Relaxed structures from a DFT study of the reaction O-Hf(C5H5)(NMe2)2* + H2O → O-Hf(C5H5)(NMe2)(OH)* + HNMe2 (co-reactant's ligand exchange; following O-H* + HfCp(NMe2)3 → O-Hf(C5H5)(NMe2)2* + HNMe2; the grafted Hf is bonded to one O of the surface) on α-cristobalite SiO2(101) with 4.9 single silanols per nm²

They can include metastable forms and reference structures, such as a clean host or a free molecule. Learned potentials proposed many of the starting structures, and made any amorphous part.

A slab (C9H32HfN2O64Si32), relaxed in r2SCAN+rVV10 with the first 40 atoms held:
140
Lattice="12.8567 0 0 -2.0524 12.6918 0 0 0 27.5" pbc="T T F"
H 7.08 2.814 6
H 3.353 5.987 6
H -0.375 9.16 6
H 8.755 12.333 6
H 1.73 0.184 6.474
H 10.859 3.357 6.474
H 7.132 6.53 6.474
H 3.405 9.703 6.474
O 5.86 1.102 7.332
O 2.133 4.275 7.332
O 11.262 7.448 7.332
O 7.535 10.621 7.332
Si 6.589 2.542 7.355
Si 2.862 5.715 7.355
Si -0.866 8.888 7.355
Si 8.264 12.061 7.355
Si 2.254 0.294 7.843
O 9.266 0.518 7.774
Si 11.383 3.467 7.843
O 5.539 3.691 7.774
Si 7.656 6.64 7.843
O 1.812 6.864 7.774
Si 3.929 9.813 7.843
O 10.942 10.037 7.774
O 0 2.816 7.898
O 9.129 5.989 7.898
O 5.402 9.162 7.898
O 1.675 12.335 7.898
Si 5.232 0.017 8.345
O 2.383 1.84 8.29
Si 1.505 3.19 8.345
O 11.512 5.013 8.29
Si 10.634 6.363 8.345
O 7.785 8.186 8.29
Si 6.907 9.536 8.345
O 4.058 11.358 8.29
O 7.806 2.577 8.414
O 4.078 5.75 8.414
O 0.351 8.923 8.414
O 9.48 12.096 8.414
Si 1.646 8.064 8.849
Si 9.106 1.72 8.852
O 10.408 2.675 8.865
Si 5.374 4.891 8.865
O 6.681 5.842 8.865
O 2.954 9.014 8.867
Si 10.781 11.24 8.85
O -0.773 12.194 8.863
O 5.227 0.65 9.84
O 1.543 3.879 9.793
O 10.645 6.99 9.833
O 6.994 10.128 9.835
O 1.396 7.49 10.338
O 8.922 1.146 10.35
O 5.168 4.352 10.381
O 10.592 10.685 10.355
O 0.143 2.133 11.14
Si 0.881 3.576 11.22
O 1.816 11.612 11.249
Si 4.631 0.348 11.312
O 9.204 5.338 11.281
Si 10.003 6.749 11.29
O 5.513 8.47 11.27
Si 6.326 9.872 11.273
O 5.319 11.105 11.528
O -0.176 4.736 11.588
O 9.009 7.966 11.653
O 3.596 1.505 11.771
Si 9.417 1.35 11.879
Si 5.636 4.515 11.928
Si 1.918 7.641 11.858
Si -1.758 10.89 11.878
O 3.396 7.015 11.987
O 10.909 0.774 12.094
O 7.117 3.908 12.125
O -0.298 10.245 12.095
Si 12.455 1.15 12.315
O 9.496 2.912 12.277
O 2.06 3.605 12.314
O 2.044 9.187 12.31
O -1.627 12.455 12.277
O 5.829 0.332 12.402
Si 8.658 4.288 12.395
O 5.729 6.063 12.391
O 11.182 6.742 12.398
Si 4.902 7.452 12.382
O 7.454 9.889 12.428
Si 1.253 10.597 12.385
Si -0.376 5.849 12.749
Si 5.117 12.168 12.725
O 8.404 0.523 12.83
Si 3.317 2.717 12.812
O 0.908 6.833 12.836
Si 8.817 9.096 12.805
O 10.05 10.138 12.847
O 4.622 3.674 12.878
O -0.176 1.93 13.736
O 1.497 11.282 13.821
O 8.815 4.936 13.878
O 5 8.132 13.853
H 5.007 9.098 13.925
H 0.756 2.002 14.009
O 4.973 11.268 14.064
H -0.492 4.16 14.196
O -0.688 5.105 14.162
H 9.716 5.085 14.191
O 2.776 2.198 14.251
O 8.74 8.443 14.283
H 8.166 7.68 14.398
H 5.119 1.134 14.708
H 3.006 1.418 14.802
H 2.377 8.332 14.932
H 4.528 11.646 14.874
H -0.94 12.103 15.014
H 6.8 1.279 15.192
C 5.79 1.056 15.564
H -0.109 9.021 15.684
Hf 1.932 11.378 15.733
C 2.109 8.868 15.83
H 0.702 0.893 15.884
C -0.816 12.632 15.963
C 0.801 9.234 16.227
N 3.679 12.412 16.166
N 2.65 0.155 16.257
H 5.522 1.839 16.284
H 4.087 9.247 16.758
C 3.014 9.361 16.795
H -1.312 12.048 16.752
H 5.689 12.51 16.811
C 4.687 12.307 17.212
H 2.381 1.969 17.304
C 2.803 0.967 17.455
C 0.898 9.944 17.453
H 3.858 1.078 17.715
H 4.695 11.313 17.652
C 2.266 10.022 17.803
H 6.555 0.345 18.012
H 0.072 10.351 18.017
H 2.286 0.519 18.316
H 2.666 10.511 18.679

A slab (C7H27HfNO65Si32), relaxed in r2SCAN+rVV10 with the first 40 atoms held:
133
Lattice="12.8567 0 0 -2.0524 12.6918 0 0 0 27.5" pbc="T T F"
H 7.08 2.814 6
H 3.353 5.987 6
H -0.375 9.16 6
H 8.755 12.333 6
H 1.73 0.184 6.474
H 10.859 3.357 6.474
H 7.132 6.53 6.474
H 3.405 9.703 6.474
O 5.86 1.102 7.332
O 2.133 4.275 7.332
O 11.262 7.448 7.332
O 7.535 10.621 7.332
Si 6.589 2.542 7.355
Si 2.862 5.715 7.355
Si -0.866 8.888 7.355
Si 8.264 12.061 7.355
Si 2.254 0.294 7.843
O 9.266 0.518 7.774
Si 11.383 3.467 7.843
O 5.539 3.691 7.774
Si 7.656 6.64 7.843
O 1.812 6.864 7.774
Si 3.929 9.813 7.843
O 10.942 10.037 7.774
O 0 2.816 7.898
O 9.129 5.989 7.898
O 5.402 9.162 7.898
O 1.675 12.335 7.898
Si 5.232 0.017 8.345
O 2.383 1.84 8.29
Si 1.505 3.19 8.345
O 11.512 5.013 8.29
Si 10.634 6.363 8.345
O 7.785 8.186 8.29
Si 6.907 9.536 8.345
O 4.058 11.358 8.29
O 7.806 2.577 8.414
O 4.078 5.75 8.414
O 0.351 8.923 8.414
O 9.48 12.096 8.414
Si 10.773 11.237 8.846
Si 9.109 1.719 8.854
O 10.408 2.678 8.863
Si 5.379 4.893 8.853
O 6.681 5.849 8.863
Si 1.65 8.064 8.852
O 2.953 9.02 8.864
O -0.775 12.185 8.867
O 5.232 0.636 9.841
O 1.527 3.827 9.824
O 10.679 7.012 9.819
O 6.935 10.182 9.823
O 1.464 7.477 10.347
O 10.499 10.651 10.324
O 8.952 1.149 10.359
O 5.202 4.329 10.357
O 9.254 5.307 11.203
O 5.495 8.51 11.23
Si 4.612 0.403 11.317
O 0.155 2.117 11.271
Si 0.898 3.557 11.28
Si 10.017 6.734 11.255
Si 6.288 9.923 11.271
O 1.77 11.682 11.313
O -0.15 4.741 11.626
O 8.974 7.913 11.602
O 5.275 11.121 11.643
O 3.618 1.619 11.696
Si 11.066 10.799 11.829
Si 9.451 1.353 11.889
Si 5.703 4.539 11.884
Si 1.949 7.679 11.878
O -0.326 10.135 11.897
O 10.922 0.741 12.139
O 7.178 3.925 12.11
O 3.428 7.074 12.111
O -1.634 12.351 12.25
O 9.561 2.917 12.278
O 5.825 6.106 12.266
O 2.058 9.238 12.276
Si 1.164 10.587 12.348
O 5.808 0.419 12.409
Si 12.484 1.061 12.39
O 2.071 3.625 12.382
Si 8.724 4.293 12.356
O 11.174 6.751 12.387
Si 4.967 7.469 12.359
O 7.459 9.92 12.388
Si -0.365 5.887 12.749
Si 8.765 9.039 12.747
O 8.396 0.581 12.838
Si 3.386 2.781 12.811
O 0.912 6.877 12.832
O 10.055 10.015 12.828
Si 5.082 12.264 12.776
O 4.672 3.767 12.853
O 8.94 5.012 13.808
O 5.153 8.172 13.825
O 1.166 11.18 13.827
O -0.119 1.694 13.869
H 0.775 1.58 14.227
H 9.841 4.961 14.157
O -0.717 5.203 14.188
H 6.052 8.155 14.181
O 8.431 8.315 14.168
O 4.886 11.581 14.241
O 3.023 2.195 14.266
H 8.71 7.396 14.259
H 4.898 10.617 14.258
H -0.27 4.378 14.403
H 3.675 1.69 14.802
H -1.41 10.729 15.138
H 3.136 9.025 15.155
H 10.408 12.139 15.346
Hf 1.335 11.615 15.722
O 4.49 0.558 15.791
H 5.446 0.636 15.82
C -1.667 11.538 15.829
H 0.607 8.56 15.9
C 2.643 9.459 16.013
N -0.501 12.345 16.141
C 1.302 9.215 16.406
H 0.463 1.374 16.687
H 10.753 11.081 16.731
C 3.202 10.378 16.926
H 4.201 10.785 16.884
C 1.251 0.716 17.079
H 2.137 1.329 17.262
C 1.04 9.974 17.573
C 2.212 10.703 17.887
H 0.896 0.325 18.045
H 0.107 10.005 18.116
H 2.33 11.392 18.71

A slab (C7H27HfNO65Si32), relaxed in r2SCAN+rVV10 with the first 40 atoms held:
133
Lattice="12.8567 0 0 -2.0524 12.6918 0 0 0 27.5" pbc="T T F"
H 7.08 2.814 6
H 3.353 5.987 6
H -0.375 9.16 6
H 8.755 12.333 6
H 1.73 0.184 6.474
H 10.859 3.357 6.474
H 7.132 6.53 6.474
H 3.405 9.703 6.474
O 5.86 1.102 7.332
O 2.133 4.275 7.332
O 11.262 7.448 7.332
O 7.535 10.621 7.332
Si 6.589 2.542 7.355
Si 2.862 5.715 7.355
Si -0.866 8.888 7.355
Si 8.264 12.061 7.355
Si 2.254 0.294 7.843
O 9.266 0.518 7.774
Si 11.383 3.467 7.843
O 5.539 3.691 7.774
Si 7.656 6.64 7.843
O 1.812 6.864 7.774
Si 3.929 9.813 7.843
O 10.942 10.037 7.774
O 0 2.816 7.898
O 9.129 5.989 7.898
O 5.402 9.162 7.898
O 1.675 12.335 7.898
Si 5.232 0.017 8.345
O 2.383 1.84 8.29
Si 1.505 3.19 8.345
O 11.512 5.013 8.29
Si 10.634 6.363 8.345
O 7.785 8.186 8.29
Si 6.907 9.536 8.345
O 4.058 11.358 8.29
O 7.806 2.577 8.414
O 4.078 5.75 8.414
O 0.351 8.923 8.414
O 9.48 12.096 8.414
Si 9.102 1.719 8.847
Si 5.382 4.896 8.846
Si 10.774 11.239 8.849
O 10.409 2.67 8.865
O 6.681 5.852 8.863
Si 1.649 8.065 8.859
O 2.953 9.018 8.864
O -0.773 12.187 8.867
O 1.554 3.785 9.847
O 10.68 7.011 9.82
O 6.949 10.18 9.819
O 5.247 0.61 9.852
O 8.858 1.15 10.334
O 5.218 4.328 10.348
O 10.517 10.678 10.339
O 1.457 7.5 10.363
O 9.298 5.275 11.205
O 5.474 8.509 11.2
Si 4.636 0.363 11.327
O 0.139 2.086 11.274
Si 0.914 3.504 11.301
Si 10.036 6.713 11.262
Si 6.277 9.915 11.253
O 1.773 11.656 11.335
O -0.111 4.709 11.634
O 8.978 7.876 11.624
O 5.268 11.121 11.599
O 3.653 1.596 11.689
Si 9.416 1.314 11.842
O 10.878 0.648 11.938
Si 5.736 4.557 11.864
Si 1.939 7.679 11.902
Si 11.046 10.816 11.858
O -0.343 10.163 11.962
O 7.202 3.933 12.103
O 3.424 7.076 12.107
O 5.837 6.122 12.246
O 9.573 2.87 12.255
Si 4.964 7.477 12.346
O 2.025 9.229 12.343
O -1.684 12.354 12.347
O 5.808 0.373 12.445
Si 12.383 1.05 12.37
O 2.067 3.522 12.444
Si 8.759 4.258 12.353
O 11.204 6.735 12.384
O 7.438 9.889 12.378
Si 1.158 10.597 12.405
Si 8.745 9.018 12.747
O 8.395 0.558 12.834
Si 3.449 2.762 12.789
O 4.69 3.791 12.823
Si -0.349 5.848 12.759
O 10.028 10.001 12.824
Si 5.099 12.22 12.781
O 0.92 6.847 12.851
O 12.436 1.763 13.819
O 8.981 4.958 13.811
O 5.151 8.184 13.806
O 1.183 11.233 13.873
H 9.885 4.919 14.154
O -0.713 5.131 14.178
H 6.054 8.193 14.153
O 8.4 8.325 14.18
H 4.827 10.536 14.209
O 4.991 11.486 14.219
O 3.283 2.151 14.297
H -0.412 4.221 14.292
H 8.741 7.437 14.334
H 0.078 1.276 14.524
H -0.986 8.956 14.477
H 4.037 1.681 14.675
H 1.898 1.313 15.091
O 1.305 0.612 15.43
C -0.926 9.451 15.435
H 10.124 10.75 15.434
Hf 0.331 11.655 15.603
C 11.01 10.397 15.94
H 3.018 10.768 16.079
H 0.966 8.643 16.288
C 0.107 9.292 16.391
H 3.968 12.132 16.64
N 1.873 12.443 16.652
C 3.035 11.584 16.81
C -1.387 10.819 17.211
H 3.016 1.44 17.499
C -0.181 10.134 17.495
C 3.894 0.808 17.642
H 4.789 1.441 17.57
H 3.074 11.137 17.815
H -1.863 11.556 17.841
H 0.416 10.236 18.389
H 3.865 0.408 18.666

A slab (C7H27HfNO65Si32), relaxed in r2SCAN+rVV10 with the first 40 atoms held:
133
Lattice="12.8567 0 0 -2.0524 12.6918 0 0 0 27.5" pbc="T T F"
H 7.08 2.814 6
H 3.353 5.987 6
H -0.375 9.16 6
H 8.755 12.333 6
H 1.73 0.184 6.474
H 10.859 3.357 6.474
H 7.132 6.53 6.474
H 3.405 9.703 6.474
O 5.86 1.102 7.332
O 2.133 4.275 7.332
O 11.262 7.448 7.332
O 7.535 10.621 7.332
Si 6.589 2.542 7.355
Si 2.862 5.715 7.355
Si -0.866 8.888 7.355
Si 8.264 12.061 7.355
Si 2.254 0.294 7.843
O 9.266 0.518 7.774
Si 11.383 3.467 7.843
O 5.539 3.691 7.774
Si 7.656 6.64 7.843
O 1.812 6.864 7.774
Si 3.929 9.813 7.843
O 10.942 10.037 7.774
O 0 2.816 7.898
O 9.129 5.989 7.898
O 5.402 9.162 7.898
O 1.675 12.335 7.898
Si 5.232 0.017 8.345
O 2.383 1.84 8.29
Si 1.505 3.19 8.345
O 11.512 5.013 8.29
Si 10.634 6.363 8.345
O 7.785 8.186 8.29
Si 6.907 9.536 8.345
O 4.058 11.358 8.29
O 7.806 2.577 8.414
O 4.078 5.75 8.414
O 0.351 8.923 8.414
O 9.48 12.096 8.414
Si 5.383 4.897 8.843
Si 10.774 11.239 8.845
Si 9.105 1.718 8.852
O 10.409 2.673 8.864
O 6.682 5.852 8.863
Si 1.649 8.065 8.857
O 2.952 9.019 8.863
O -0.774 12.188 8.867
O 1.537 3.791 9.843
O 10.687 7.017 9.817
O 6.951 10.187 9.815
O 5.213 0.606 9.859
O 8.901 1.151 10.347
O 5.227 4.324 10.344
O 10.515 10.659 10.326
O 1.462 7.486 10.355
O 9.322 5.272 11.197
O 5.458 8.538 11.197
O 0.166 2.087 11.316
Si 0.912 3.519 11.303
Si 10.043 6.718 11.257
Si 6.279 9.932 11.251
Si 4.631 0.381 11.355
O 1.759 11.682 11.404
O -0.125 4.713 11.641
O 8.968 7.865 11.613
O 5.284 11.147 11.597
O 3.657 1.618 11.749
Si 5.765 4.586 11.846
Si 11.063 10.785 11.837
Si 9.451 1.321 11.862
Si 1.956 7.672 11.889
O -0.331 10.119 11.927
O 10.914 0.667 12.005
O 7.221 3.944 12.094
O 3.438 7.057 12.092
O 5.877 6.154 12.202
O 9.593 2.88 12.269
Si 4.971 7.486 12.333
O 2.054 9.224 12.31
O -1.649 12.321 12.317
O 5.832 0.398 12.44
Si 12.44 1.026 12.408
O 2.089 3.583 12.415
Si 8.778 4.266 12.352
O 11.208 6.751 12.382
O 7.443 9.891 12.372
Si 1.151 10.568 12.422
Si 8.744 9.009 12.736
O 8.419 0.569 12.846
Si 3.466 2.834 12.793
O 4.714 3.853 12.826
Si -0.347 5.864 12.757
O 0.932 6.85 12.843
O 10.038 9.978 12.802
Si 5.116 12.241 12.784
O 8.991 4.975 13.806
O 5.145 8.165 13.805
O 12.571 1.674 13.88
O 1.13 11.119 13.919
H 6.05 8.22 14.142
H 9.893 4.938 14.155
O -0.713 5.171 14.188
O 8.398 8.32 14.169
H 4.702 10.597 14.233
O 5.016 11.507 14.223
O 3.337 2.306 14.339
H 8.737 7.432 14.325
H -0.353 4.293 14.355
H 0.29 1.204 14.538
H -0.974 8.835 14.539
H 4.052 2.595 14.911
H 10.17 10.828 15.08
H 2.157 1.248 15.184
H 4.409 0.327 15.36
O 1.544 0.549 15.474
C -1.042 9.376 15.472
Hf 0.312 11.438 15.694
C 10.906 10.428 15.758
H 3.765 12.399 16.185
C 4.78 0.017 16.346
C -0.234 9.177 16.618
H 0.568 8.459 16.709
N 1.924 11.619 16.887
H 4.771 0.9 17.004
C -1.706 10.871 17.077
C -0.647 10.103 17.608
H 10.644 11.686 17.571
H 3.561 10.74 17.866
C 2.528 11.056 18.069
H 1.974 10.182 18.409
H -0.224 10.215 18.594
H 2.567 11.781 18.894

A slab (C7H27HfNO65Si32), relaxed in r2SCAN+rVV10 with the first 40 atoms held:
133
Lattice="12.8567 0 0 -2.0524 12.6918 0 0 0 27.5" pbc="T T F"
H 7.08 2.814 6
H 3.353 5.987 6
H -0.375 9.16 6
H 8.755 12.333 6
H 1.73 0.184 6.474
H 10.859 3.357 6.474
H 7.132 6.53 6.474
H 3.405 9.703 6.474
O 5.86 1.102 7.332
O 2.133 4.275 7.332
O 11.262 7.448 7.332
O 7.535 10.621 7.332
Si 6.589 2.542 7.355
Si 2.862 5.715 7.355
Si -0.866 8.888 7.355
Si 8.264 12.061 7.355
Si 2.254 0.294 7.843
O 9.266 0.518 7.774
Si 11.383 3.467 7.843
O 5.539 3.691 7.774
Si 7.656 6.64 7.843
O 1.812 6.864 7.774
Si 3.929 9.813 7.843
O 10.942 10.037 7.774
O 0 2.816 7.898
O 9.129 5.989 7.898
O 5.402 9.162 7.898
O 1.675 12.335 7.898
Si 5.232 0.017 8.345
O 2.383 1.84 8.29
Si 1.505 3.19 8.345
O 11.512 5.013 8.29
Si 10.634 6.363 8.345
O 7.785 8.186 8.29
Si 6.907 9.536 8.345
O 4.058 11.358 8.29
O 7.806 2.577 8.414
O 4.078 5.75 8.414
O 0.351 8.923 8.414
O 9.48 12.096 8.414
Si 9.11 1.722 8.848
Si 10.772 11.237 8.846
O 10.408 2.681 8.861
Si 5.377 4.891 8.855
O 6.679 5.848 8.864
Si 1.649 8.065 8.852
O 2.954 9.017 8.866
O -0.774 12.184 8.867
O 5.279 0.644 9.835
O 1.545 3.826 9.826
O 10.678 7.011 9.821
O 6.902 10.151 9.838
O 8.959 1.146 10.345
O 1.451 7.483 10.348
O 10.488 10.664 10.328
O 5.187 4.318 10.356
O 0.153 2.107 11.236
O 9.206 5.344 11.201
O 1.803 11.631 11.2
Si 4.637 0.356 11.288
Si 0.906 3.54 11.274
Si 10.008 6.747 11.257
Si 6.294 9.941 11.317
O 5.514 8.517 11.366
O 3.602 1.549 11.645
O -0.135 4.724 11.629
O 8.996 7.949 11.611
O 5.298 11.151 11.68
Si 11.067 10.818 11.826
Si 9.451 1.383 11.869
Si 5.682 4.499 11.889
Si 1.93 7.675 11.881
O -0.323 10.155 11.868
O 10.914 0.751 12.133
O 7.166 3.902 12.1
O 3.403 7.06 12.112
O 9.587 2.955 12.223
Si 8.707 4.3 12.342
O 5.777 6.06 12.295
O 2.032 9.229 12.301
Si 1.174 10.608 12.29
O -1.636 12.367 12.255
O 5.771 0.361 12.439
Si 12.472 1.073 12.372
O 2.071 3.562 12.395
O 11.167 6.729 12.388
Si 4.938 7.432 12.422
O 7.5 9.966 12.393
O 8.376 0.664 12.816
Si 3.384 2.688 12.772
O 4.66 3.682 12.843
Si -0.373 5.864 12.752
O 0.894 6.869 12.835
Si 8.785 9.067 12.764
Si 5.106 12.294 12.827
O 10.091 10.026 12.85
O 1.206 11.303 13.731
O -0.132 1.743 13.839
O 8.912 4.995 13.805
O 5.042 8.027 13.944
H 0.789 1.735 14.14
O 3.013 2.02 14.211
H 9.803 4.929 14.173
O -0.705 5.167 14.187
O 8.442 8.348 14.182
H -0.354 4.282 14.334
H 8.746 7.441 14.301
H 5.936 8.214 14.261
H -0.704 8.909 14.257
O 5.091 11.708 14.316
H 3.432 1.194 14.492
H 4.445 11.038 14.625
H 3.79 9.145 15.067
C -0.332 9.076 15.258
O 3.366 9.961 15.37
H 1.244 7.524 15.471
Hf 1.567 10.688 15.578
C 0.689 8.343 15.903
H -1.561 10.802 15.941
C -0.784 10.081 16.15
H 3.821 12.535 16.244
H 5.11 1.429 16.376
N 1.719 12.485 16.526
C 5.082 0.397 16.752
H 2.736 1.595 16.886
H 1.749 0.136 17.012
C 2.739 0.547 17.214
C 0.875 8.896 17.193
C -0.041 9.964 17.35
H 5.322 0.431 17.824
H 1.6 8.569 17.924
H -0.141 10.587 18.226
H 2.897 0.544 18.302

A slab (C7H27HfNO65Si32), relaxed in r2SCAN+rVV10 with the first 40 atoms held:
133
Lattice="12.8567 0 0 -2.0524 12.6918 0 0 0 27.5" pbc="T T F"
H 7.08 2.814 6
H 3.353 5.987 6
H -0.375 9.16 6
H 8.755 12.333 6
H 1.73 0.184 6.474
H 10.859 3.357 6.474
H 7.132 6.53 6.474
H 3.405 9.703 6.474
O 5.86 1.102 7.332
O 2.133 4.275 7.332
O 11.262 7.448 7.332
O 7.535 10.621 7.332
Si 6.589 2.542 7.355
Si 2.862 5.715 7.355
Si -0.866 8.888 7.355
Si 8.264 12.061 7.355
Si 2.254 0.294 7.843
O 9.266 0.518 7.774
Si 11.383 3.467 7.843
O 5.539 3.691 7.774
Si 7.656 6.64 7.843
O 1.812 6.864 7.774
Si 3.929 9.813 7.843
O 10.942 10.037 7.774
O 0 2.816 7.898
O 9.129 5.989 7.898
O 5.402 9.162 7.898
O 1.675 12.335 7.898
Si 5.232 0.017 8.345
O 2.383 1.84 8.29
Si 1.505 3.19 8.345
O 11.512 5.013 8.29
Si 10.634 6.363 8.345
O 7.785 8.186 8.29
Si 6.907 9.536 8.345
O 4.058 11.358 8.29
O 7.806 2.577 8.414
O 4.078 5.75 8.414
O 0.351 8.923 8.414
O 9.48 12.096 8.414
Si 9.11 1.722 8.848
Si 10.771 11.237 8.846
O 10.408 2.681 8.861
Si 5.377 4.891 8.855
O 6.679 5.848 8.864
Si 1.649 8.065 8.852
O 2.954 9.016 8.866
O -0.774 12.184 8.868
O 5.28 0.645 9.834
O 1.546 3.824 9.827
O 10.681 7.012 9.819
O 6.901 10.149 9.839
O 8.96 1.148 10.347
O 1.449 7.483 10.348
O 10.482 10.665 10.327
O 5.189 4.32 10.357
O 0.156 2.099 11.233
O 9.211 5.336 11.193
O 1.809 11.623 11.19
Si 4.638 0.351 11.286
Si 0.907 3.533 11.273
Si 10.01 6.742 11.254
Si 6.296 9.936 11.319
O 5.516 8.512 11.366
O 3.599 1.54 11.646
O -0.136 4.714 11.629
O 8.995 7.94 11.609
O 5.299 11.144 11.688
Si 11.064 10.813 11.825
Si 9.45 1.381 11.873
Si 5.681 4.497 11.891
Si 1.927 7.671 11.882
O -0.324 10.153 11.855
O 10.914 0.752 12.137
O 7.167 3.905 12.102
O 3.401 7.058 12.11
O 9.584 2.953 12.232
Si 8.709 4.301 12.341
O 5.773 6.057 12.304
O 2.025 9.224 12.306
Si 1.171 10.606 12.281
O -1.64 12.361 12.261
O 5.771 0.356 12.437
Si 12.473 1.07 12.372
O 2.072 3.555 12.395
O 11.169 6.723 12.385
Si 4.935 7.431 12.423
O 7.503 9.958 12.394
O 8.376 0.659 12.818
Si 3.384 2.681 12.772
O 4.661 3.674 12.84
Si -0.373 5.855 12.751
O 0.893 6.86 12.835
Si 8.787 9.057 12.764
O 10.093 10.015 12.849
Si 5.104 12.29 12.831
O 1.196 11.311 13.716
O -0.126 1.746 13.837
O 8.915 5.009 13.799
O 5.033 8.031 13.943
H 0.796 1.742 14.133
O 3.013 2.018 14.213
H 9.809 4.951 14.162
O -0.709 5.156 14.185
O 8.451 8.331 14.181
H -0.656 8.853 14.208
H -0.376 4.262 14.322
H 8.722 7.411 14.277
H 5.924 8.224 14.263
O 5.082 11.712 14.324
H 3.443 1.203 14.51
H 4.43 11.048 14.632
H 3.768 9.151 15.07
C -0.325 9.053 15.217
O 3.343 9.965 15.374
H 1.254 7.522 15.538
Hf 1.545 10.698 15.564
H -1.597 10.784 15.8
C 0.676 8.35 15.923
C -0.821 10.079 16.061
H 3.818 12.493 16.357
H 5.144 1.405 16.469
N 1.704 12.497 16.507
C 5.066 0.369 16.826
H 1.715 0.201 16.859
H 2.754 1.627 16.866
C 2.701 0.568 17.15
C 0.807 8.942 17.202
C -0.124 10.005 17.292
H 5.24 0.38 17.911
H 1.504 8.643 17.97
H -0.267 10.651 18.144
H 2.775 0.518 18.246

A slab (C7H27HfNO65Si32), relaxed in r2SCAN+rVV10 with the first 40 atoms held:
133
Lattice="12.8567 0 0 -2.0524 12.6918 0 0 0 27.5" pbc="T T F"
H 7.08 2.814 6
H 3.353 5.987 6
H -0.375 9.16 6
H 8.755 12.333 6
H 1.73 0.184 6.474
H 10.859 3.357 6.474
H 7.132 6.53 6.474
H 3.405 9.703 6.474
O 5.86 1.102 7.332
O 2.133 4.275 7.332
O 11.262 7.448 7.332
O 7.535 10.621 7.332
Si 6.589 2.542 7.355
Si 2.862 5.715 7.355
Si -0.866 8.888 7.355
Si 8.264 12.061 7.355
Si 2.254 0.294 7.843
O 9.266 0.518 7.774
Si 11.383 3.467 7.843
O 5.539 3.691 7.774
Si 7.656 6.64 7.843
O 1.812 6.864 7.774
Si 3.929 9.813 7.843
O 10.942 10.037 7.774
O 0 2.816 7.898
O 9.129 5.989 7.898
O 5.402 9.162 7.898
O 1.675 12.335 7.898
Si 5.232 0.017 8.345
O 2.383 1.84 8.29
Si 1.505 3.19 8.345
O 11.512 5.013 8.29
Si 10.634 6.363 8.345
O 7.785 8.186 8.29
Si 6.907 9.536 8.345
O 4.058 11.358 8.29
O 7.806 2.577 8.414
O 4.078 5.75 8.414
O 0.351 8.923 8.414
O 9.48 12.096 8.414
Si 9.11 1.722 8.848
Si 10.771 11.237 8.846
O 10.408 2.681 8.861
Si 5.377 4.891 8.855
O 6.679 5.848 8.864
Si 1.649 8.065 8.852
O 2.954 9.016 8.866
O -0.774 12.184 8.868
O 5.279 0.644 9.834
O 1.546 3.825 9.826
O 10.68 7.012 9.819
O 6.901 10.15 9.839
O 8.96 1.149 10.347
O 1.449 7.483 10.348
O 10.483 10.665 10.327
O 5.189 4.319 10.356
O 0.157 2.099 11.232
O 9.211 5.336 11.194
O 1.808 11.623 11.195
Si 4.637 0.351 11.287
Si 0.907 3.533 11.273
Si 10.009 6.742 11.254
Si 6.295 9.936 11.319
O 5.515 8.512 11.365
O 3.599 1.54 11.646
O -0.137 4.714 11.628
O 8.994 7.939 11.609
O 5.298 11.144 11.688
Si 11.064 10.813 11.825
Si 9.45 1.381 11.873
Si 5.681 4.497 11.89
Si 1.927 7.67 11.882
O -0.324 10.153 11.857
O 10.914 0.752 12.136
O 7.167 3.905 12.102
O 3.401 7.058 12.11
O 9.584 2.952 12.232
Si 8.708 4.301 12.341
O 5.773 6.058 12.302
O 2.025 9.223 12.307
Si 1.171 10.605 12.284
O -1.64 12.361 12.26
O 5.771 0.357 12.437
Si 12.473 1.07 12.372
O 2.072 3.556 12.395
O 11.169 6.724 12.385
Si 4.935 7.431 12.422
O 7.502 9.958 12.395
O 8.377 0.658 12.818
Si 3.384 2.681 12.772
O 4.661 3.675 12.84
Si -0.374 5.854 12.751
O 0.894 6.858 12.834
Si 8.787 9.057 12.764
O 10.092 10.016 12.849
Si 5.105 12.291 12.832
O 1.196 11.307 13.721
O -0.127 1.746 13.837
O 8.915 5.009 13.799
O 5.035 8.031 13.943
H 0.795 1.741 14.134
O 3.013 2.017 14.212
H 9.808 4.95 14.162
O -0.71 5.155 14.184
O 8.451 8.332 14.181
H -0.665 8.857 14.218
H -0.378 4.261 14.321
H 8.722 7.412 14.277
H 5.927 8.224 14.26
O 5.082 11.713 14.324
H 3.44 1.198 14.503
H 4.431 11.048 14.633
H 3.776 9.152 15.068
C -0.322 9.046 15.224
O 3.35 9.965 15.374
H 1.264 7.516 15.512
Hf 1.549 10.691 15.568
H -1.592 10.768 15.841
C 0.688 8.338 15.911
C -0.811 10.062 16.085
H 3.815 12.499 16.348
H 5.129 1.406 16.464
N 1.702 12.488 16.516
C 5.062 0.369 16.823
H 1.713 0.176 16.882
H 2.741 1.611 16.873
C 2.698 0.554 17.163
C 0.833 8.917 17.195
C -0.1 9.977 17.307
H 5.246 0.384 17.906
H 1.541 8.613 17.951
H -0.234 10.615 18.167
H 2.783 0.51 18.259
